Relaxed surfaces of Mg8Hg4Ti8O11 (P-3m1)

Miller indices refer to the conventional cell with roughly a = 3.0 Å, c = 49.8 Å. A slab's termination, or an adsorbate's site, needn't be the most stable one. Unless it was free, the lattice is the bulk crystal's, which may come from another functional.

A (0001) slab (4 Hg, 8 Mg, 11 O and 8 Ti atoms, net moment 1.8 μB), relaxed in r2SCAN with the first 27 atoms held:
31
Lattice="2.9836 0 0 -1.4918 2.5839 0 0 0 61.6508" pbc="T T F"
Ti 1.492 0.861 12.793
Ti 0 0 14.996
O 0 1.723 16.306
Ti 1.492 0.861 17.589
Ti 0 0 19.775
O 0 1.723 21.151
Mg 1.492 0.861 22.338
O 0 0 23.552
Mg 0 1.723 24.764
O 1.492 0.861 25.976
Mg 0 0 27.189
O 0 1.723 28.401
Mg 1.492 0.861 29.613
O 0 0 30.825
Mg 0 1.723 32.038
O 1.492 0.861 33.25
Mg 0 0 34.462
O 0 1.723 35.675
Mg 1.492 0.861 36.887
O 0 0 38.099
Mg 0 1.723 39.313
O 1.492 0.861 40.5
Ti 0 0 41.876
Ti 0 1.723 44.061
O 1.492 0.861 45.344
Ti 0 0 46.655
Ti 0 1.723 48.857
Hg 0 0 7.31
Hg 0 0 10.313
Hg 0 0 51.338
Hg 0 0 54.341
